Relaxed structures from a DFT study of the reaction CO* → C* + O* on Al-terminated θ-CuAl2(001) precovered with 10.9 O per nm²

They can include metastable forms and reference structures, such as a clean host or a free molecule. Learned potentials proposed many of the starting structures, and made any amorphous part.

A slab (Al64Cu24O16), relaxed in rev-vdW-DF2 with the first 48 atoms held:
104
Lattice="12.0884 0 0 0 12.0884 0 0 0 22.5" pbc="T T F"
Al 3.979 0.957 6
Al 10.023 0.957 6
Al 0.957 2.065 6
Al 7.001 2.065 6
Al 5.088 3.979 6
Al 11.132 3.979 6
Al 2.065 5.088 6
Al 8.11 5.088 6
Al 3.979 7.001 6
Al 10.023 7.001 6
Al 0.957 8.11 6
Al 7.001 8.11 6
Al 5.088 10.023 6
Al 11.132 10.023 6
Al 2.065 11.132 6
Al 8.11 11.132 6
Cu 0 0 7.218
Cu 6.044 0 7.218
Cu 3.022 3.022 7.218
Cu 9.066 3.022 7.218
Cu 0 6.044 7.218
Cu 6.044 6.044 7.218
Cu 3.022 9.066 7.218
Cu 9.066 9.066 7.218
Al 2.065 0.957 8.435
Al 8.11 0.957 8.435
Al 5.088 2.065 8.435
Al 11.132 2.065 8.435
Al 0.957 3.979 8.435
Al 7.001 3.979 8.435
Al 3.979 5.088 8.435
Al 10.023 5.088 8.435
Al 2.065 7.001 8.435
Al 8.11 7.001 8.435
Al 5.088 8.11 8.435
Al 11.132 8.11 8.435
Al 0.957 10.023 8.435
Al 7.001 10.023 8.435
Al 3.979 11.132 8.435
Al 10.023 11.132 8.435
Cu 0 0 9.653
Cu 6.044 0 9.653
Cu 3.022 3.022 9.653
Cu 9.066 3.022 9.653
Cu 0 6.044 9.653
Cu 6.044 6.044 9.653
Cu 3.022 9.066 9.653
Cu 9.066 9.066 9.653
Al 2.035 5.063 10.745
Al 7.072 2.054 10.762
Al 11.233 3.905 10.829
Al 10.008 7 10.825
Al 0.885 8.114 10.781
Al 6.965 8.087 10.782
Al 2.036 11.122 10.764
Al 10.039 0.881 10.898
Al 3.984 1.025 10.907
Al 1.152 1.943 10.949
Al 5.163 4.006 10.868
Al 3.948 7.014 10.852
Al 5.027 10.079 10.925
Al 8.022 11.085 10.88
Al 8.064 4.938 11.104
Al 10.958 10.11 11.127
Cu 5.983 0.122 12.041
Cu 3.149 3.204 12.047
Cu 5.956 6.136 11.975
Cu 2.928 9.067 12.047
Cu 0.04 0.032 12.113
Cu 12.08 5.979 12.089
Cu 9.382 2.808 12.179
Cu 8.968 8.938 12.171
O 8.624 4.65 12.954
Al 7.582 1.503 13.378
Al 1.519 4.544 13.422
Al 1.486 7.483 13.395
Al 1.423 10.553 13.4
Al 9.339 6.284 13.542
Al 11.436 2.025 13.564
Al 2.229 1.66 13.756
Al 4.309 6.16 13.832
Al 6.764 7.604 13.819
O 7.492 9.204 13.84
Al 6.892 10.851 13.816
Al 4.336 0.063 13.915
Al 4.822 3.121 13.906
Al 6.945 4.764 13.866
Al 4.336 9.223 13.881
O 6.663 2.919 14.06
O 2.511 6.094 14.13
O 2.508 11.896 14.083
O 0.912 2.896 14.201
Al 10.934 8.902 14.216
O 0.67 8.991 14.172
O 10.45 7.257 14.439
O 8.075 0.031 14.455
O 5.058 7.727 14.525
O 3.968 1.715 14.618
O 5.136 4.77 14.606
O 7.755 6.304 14.552
O 5.162 10.668 14.603
Al 9.829 11.873 14.745
O 10.67 1.249 14.922
O 10.321 10.286 15.026
